Relaxed structures from a DFT study of Ge on Si's site next to P on Si's site in Si3N4 (P63/m)

They can include metastable forms, forms that only their symmetry keeps from distorting, and reference structures, such as a clean host or a free molecule. Many lattices were held, and may come from another functional. Learned potentials proposed many of the starting structures, and made any amorphous part.

A supercell with the defect (1 Ge, 48 N, 1 P and 34 Si atoms, charge +1), relaxed in r2SCAN:
84
Lattice="3.8027 -6.5865 -5.8122 3.8027 6.5865 -5.8122 7.6055 0 5.8122" pbc="T T T"
N 6.228 -1.967 -9.436
N 9.971 -0.167 -9.379
N 6.586 2.184 -9.441
Si 5.389 -1.515 -7.981
Si 10.023 -1.156 -7.971
Si 7.397 2.677 -7.988
Si 7.823 -2.665 -6.539
N 6.237 -1.959 -6.538
N 10 -0.209 -6.529
Si 5.199 1.158 -6.541
Si 9.824 1.515 -6.538
N 6.587 2.176 -6.536
N 4.733 4.35 -5.155
N 5.179 -4.605 -5.085
Si 3.591 -3.905 -5.086
N 3.803 -2.188 -5.085
N 8.631 -2.172 -5.086
N 11.417 -2.197 -5.098
Si 5.395 -1.515 -5.087
Si 13 -1.527 -5.069
Si 10.031 -1.154 -5.081
N 5.19 0.215 -5.093
N 12.842 0.194 -5.092
N 8.991 1.944 -5.082
Si 7.414 2.637 -5.082
N 7.669 4.336 -5.082
Ge 6.247 5.457 -5.099
Si 6.012 -5.032 -3.621
N 7.61 -4.382 -3.628
N 10.386 -4.411 -3.637
Si 7.821 -2.665 -3.631
N 6.231 -1.962 -3.635
N 10.009 -0.211 -3.628
Si 5.179 1.148 -3.63
Si 12.802 1.148 -3.637
Si 9.82 1.505 -3.633
N 3.786 2.172 -3.643
N 6.577 2.175 -3.636
N 11.414 2.181 -3.626
Si 3.98 3.878 -3.624
N 10.055 4.62 -3.632
N 5.183 -4.588 -2.166
Si 11.188 -3.901 -2.184
N 3.786 -2.189 -2.174
N 8.632 -2.173 -2.175
N 11.406 -2.187 -2.176
Si 5.394 -1.52 -2.18
Si 10.029 -1.151 -2.178
Si 2.419 -1.144 -2.188
N 5.201 0.203 -2.18
N 12.808 0.214 -2.176
N 8.979 1.977 -2.187
Si 7.386 2.672 -2.183
N 4.827 4.396 -2.2
N 7.61 4.391 -2.176
Si 9.196 5.064 -2.203
N 12.39 4.381 -2.106
N 2.372 -0.147 -0.804
Si 8.997 -5.433 -0.728
N 7.613 -4.399 -0.724
N 10.391 -4.406 -0.727
Si 7.825 -2.684 -0.729
N 6.248 -1.966 -0.734
N 10.011 -0.189 -0.725
Si 5.175 1.155 -0.728
Si 9.783 1.521 -0.73
Si 2.206 1.57 -0.74
N 3.805 2.21 -0.729
N 6.583 2.17 -0.73
N 11.399 2.253 -0.742
P 11.586 3.894 -0.734
N 10.072 4.577 -0.734
N 8.631 -2.189 0.737
Si 5.425 -1.522 0.718
Si 10.025 -1.157 0.721
N 5.188 0.198 0.727
N 8.977 1.98 0.722
Si 7.384 2.674 0.723
Si 7.811 -2.7 2.175
N 9.947 -0.219 2.175
Si 5.181 1.155 2.18
Si 9.793 1.512 2.18
N 5.229 0.196 3.636
N 8.976 2.005 3.621

A supercell with the defect (1 Ge, 48 N, 1 P and 34 Si atoms, charge +1), relaxed in HSE06:
84
Lattice="3.8027 -6.5865 -5.8122 3.8027 6.5865 -5.8122 7.6055 0 5.8122" pbc="T T T"
N 6.227 -1.968 -9.437
N 9.973 -0.169 -9.382
N 6.585 2.184 -9.442
Si 5.388 -1.517 -7.982
Si 10.024 -1.154 -7.972
Si 7.396 2.677 -7.989
Si 7.824 -2.666 -6.539
N 6.237 -1.961 -6.539
N 10 -0.208 -6.531
Si 5.198 1.159 -6.54
Si 9.825 1.517 -6.537
N 6.587 2.177 -6.537
N 4.732 4.355 -5.156
N 5.179 -4.606 -5.083
Si 3.59 -3.905 -5.087
N 3.803 -2.188 -5.086
N 8.632 -2.172 -5.086
N 11.417 -2.197 -5.1
Si 5.395 -1.516 -5.088
Si 13 -1.527 -5.07
Si 10.032 -1.153 -5.082
N 5.191 0.215 -5.092
N 12.841 0.193 -5.091
N 8.991 1.945 -5.082
Si 7.414 2.639 -5.083
N 7.666 4.337 -5.082
Ge 6.247 5.456 -5.1
Si 6.012 -5.032 -3.62
N 7.61 -4.383 -3.627
N 10.385 -4.411 -3.638
Si 7.822 -2.666 -3.631
N 6.231 -1.964 -3.636
N 10.009 -0.21 -3.629
Si 5.178 1.147 -3.629
Si 12.801 1.147 -3.636
Si 9.82 1.507 -3.632
N 3.786 2.172 -3.643
N 6.576 2.176 -3.637
N 11.414 2.181 -3.625
Si 3.981 3.878 -3.624
N 10.055 4.618 -3.633
N 5.182 -4.589 -2.165
Si 11.187 -3.901 -2.184
N 3.786 -2.19 -2.175
N 8.632 -2.173 -2.174
N 11.406 -2.187 -2.177
Si 5.394 -1.522 -2.181
Si 2.421 -1.143 -2.188
Si 10.03 -1.15 -2.178
N 5.202 0.202 -2.179
N 12.808 0.213 -2.175
N 8.979 1.978 -2.186
Si 7.385 2.673 -2.184
N 4.826 4.397 -2.2
N 7.61 4.391 -2.176
Si 9.195 5.063 -2.204
N 12.391 4.383 -2.105
N 2.376 -0.149 -0.8
Si 8.995 -5.434 -0.728
N 7.614 -4.399 -0.722
N 10.39 -4.406 -0.728
Si 7.826 -2.684 -0.728
N 6.247 -1.968 -0.735
N 10.012 -0.188 -0.725
Si 5.174 1.154 -0.727
Si 9.784 1.524 -0.729
Si 2.206 1.569 -0.739
N 3.806 2.21 -0.729
N 6.583 2.171 -0.731
N 11.399 2.255 -0.741
P 11.586 3.896 -0.734
N 10.073 4.578 -0.736
N 8.632 -2.188 0.738
Si 5.424 -1.525 0.717
Si 10.027 -1.156 0.721
N 5.19 0.197 0.728
N 8.977 1.981 0.723
Si 7.383 2.675 0.722
Si 7.812 -2.7 2.176
N 9.95 -0.219 2.175
Si 5.18 1.154 2.181
Si 9.793 1.512 2.181
N 5.228 0.195 3.637
N 8.975 2.003 3.622

A supercell with the defect (1 Ge, 48 N, 1 P and 34 Si atoms, charge +1), relaxed in PBEsol:
84
Lattice="3.8027 -6.5865 -5.8122 3.8027 6.5865 -5.8122 7.6055 0 5.8122" pbc="T T T"
N 6.241 -1.977 -9.437
N 9.973 -0.154 -9.381
N 6.57 2.182 -9.442
Si 5.397 -1.532 -7.982
Si 10.034 -1.143 -7.971
Si 7.38 2.678 -7.988
Si 7.841 -2.668 -6.54
N 6.248 -1.971 -6.538
N 10.004 -0.194 -6.529
Si 5.186 1.144 -6.541
Si 9.818 1.532 -6.538
N 6.572 2.172 -6.536
N 4.753 4.352 -5.155
N 5.169 -4.593 -5.084
Si 3.574 -3.903 -5.087
N 3.803 -2.188 -5.085
N 8.646 -2.17 -5.086
N 11.417 -2.197 -5.099
Si 5.402 -1.531 -5.087
Si 13.008 -1.542 -5.07
Si 10.041 -1.14 -5.08
N 5.185 0.2 -5.093
N 12.838 0.18 -5.093
N 8.982 1.958 -5.082
Si 7.396 2.64 -5.083
N 7.663 4.338 -5.08
Ge 6.256 5.471 -5.099
Si 6.005 -5.016 -3.622
N 7.61 -4.382 -3.628
N 10.373 -4.415 -3.637
Si 7.838 -2.668 -3.631
N 6.24 -1.975 -3.634
N 10.014 -0.196 -3.628
Si 5.17 1.133 -3.63
Si 12.792 1.134 -3.638
Si 9.814 1.522 -3.632
N 3.787 2.17 -3.645
N 6.562 2.172 -3.636
N 11.414 2.181 -3.625
Si 4.001 3.875 -3.625
N 10.066 4.61 -3.632
N 5.173 -4.576 -2.166
Si 11.171 -3.899 -2.184
N 3.784 -2.19 -2.173
N 8.646 -2.169 -2.175
N 11.407 -2.187 -2.176
Si 5.398 -1.538 -2.18
Si 2.427 -1.132 -2.188
Si 10.04 -1.137 -2.177
N 5.195 0.187 -2.179
N 12.803 0.198 -2.177
N 8.971 1.991 -2.187
Si 7.369 2.674 -2.183
N 4.844 4.396 -2.2
N 7.61 4.391 -2.174
Si 9.202 5.049 -2.202
N 12.405 4.383 -2.106
N 2.373 -0.134 -0.801
Si 8.986 -5.446 -0.728
N 7.613 -4.399 -0.723
N 10.376 -4.409 -0.727
Si 7.841 -2.686 -0.728
N 6.256 -1.978 -0.733
N 10.017 -0.174 -0.724
Si 5.165 1.141 -0.728
Si 9.779 1.538 -0.73
Si 2.199 1.586 -0.74
N 3.806 2.209 -0.729
N 6.57 2.165 -0.729
N 11.4 2.251 -0.742
P 11.602 3.893 -0.734
N 10.082 4.569 -0.735
N 8.646 -2.186 0.737
Si 5.429 -1.538 0.719
Si 10.036 -1.143 0.721
N 5.181 0.184 0.727
N 8.97 1.995 0.722
Si 7.368 2.676 0.723
Si 7.83 -2.701 2.176
N 9.947 -0.205 2.175
Si 5.171 1.142 2.18
Si 9.787 1.527 2.18
N 5.224 0.183 3.636
N 8.967 2.018 3.62

A supercell with the defect (1 Ge, 48 N, 1 P and 34 Si atoms, charge +1), relaxed in RPBE:
84
Lattice="3.8027 -6.5865 -5.8122 3.8027 6.5865 -5.8122 7.6055 0 5.8122" pbc="T T T"
N 6.24 -1.972 -9.437
N 9.966 -0.153 -9.376
N 6.575 2.179 -9.441
Si 5.396 -1.529 -7.982
Si 10.031 -1.144 -7.969
Si 7.382 2.677 -7.987
Si 7.838 -2.666 -6.54
N 6.248 -1.965 -6.538
N 9.999 -0.197 -6.528
Si 5.19 1.144 -6.541
Si 9.818 1.528 -6.538
N 6.577 2.169 -6.536
N 4.748 4.353 -5.152
N 5.169 -4.598 -5.084
Si 3.577 -3.904 -5.087
N 3.803 -2.188 -5.084
N 8.642 -2.166 -5.086
N 11.417 -2.197 -5.099
Si 5.402 -1.528 -5.087
Si 13.007 -1.539 -5.07
Si 10.038 -1.142 -5.079
N 5.189 0.202 -5.092
N 12.843 0.182 -5.093
N 8.982 1.95 -5.082
Si 7.4 2.636 -5.082
N 7.669 4.334 -5.08
Ge 6.257 5.472 -5.098
Si 6.005 -5.016 -3.621
N 7.61 -4.382 -3.628
N 10.376 -4.418 -3.637
Si 7.835 -2.665 -3.631
N 6.241 -1.969 -3.634
N 10.01 -0.199 -3.627
Si 5.172 1.135 -3.63
Si 12.795 1.135 -3.638
Si 9.814 1.518 -3.632
N 3.786 2.17 -3.644
N 6.566 2.169 -3.636
N 11.414 2.18 -3.626
Si 3.996 3.876 -3.624
N 5.174 -4.577 -2.165
Si 11.173 -3.9 -2.184
N 3.785 -2.189 -2.173
N 8.642 -2.167 -2.176
N 11.406 -2.187 -2.176
Si 5.399 -1.534 -2.18
Si 2.425 -1.133 -2.19
Si 10.037 -1.139 -2.177
N 5.199 0.19 -2.179
N 12.807 0.2 -2.177
N 8.97 1.985 -2.188
Si 7.372 2.673 -2.183
N 4.839 4.398 -2.2
N 7.609 4.391 -2.176
Si 9.201 5.052 -2.203
N 12.404 4.385 -2.109
N 2.366 -0.134 -0.805
Si 8.989 -5.445 -0.728
N 7.613 -4.399 -0.724
N 10.381 -4.412 -0.728
Si 7.84 -2.685 -0.729
N 6.258 -1.971 -0.734
N 10.012 -0.177 -0.725
Si 5.167 1.143 -0.728
Si 9.777 1.534 -0.731
Si 2.199 1.585 -0.74
N 3.806 2.21 -0.728
N 6.574 2.163 -0.73
N 11.399 2.248 -0.743
P 11.599 3.894 -0.734
N 10.078 4.574 -0.735
N 8.643 -2.185 0.736
Si 5.432 -1.534 0.719
Si 10.033 -1.145 0.72
N 5.183 0.186 0.727
N 8.969 1.99 0.721
Si 7.371 2.675 0.723
Si 7.828 -2.701 2.175
N 6.265 -1.97 2.181
N 9.94 -0.208 2.174
Si 5.173 1.144 2.181
Si 9.786 1.524 2.179
N 5.228 0.185 3.636
N 8.967 2.016 3.62
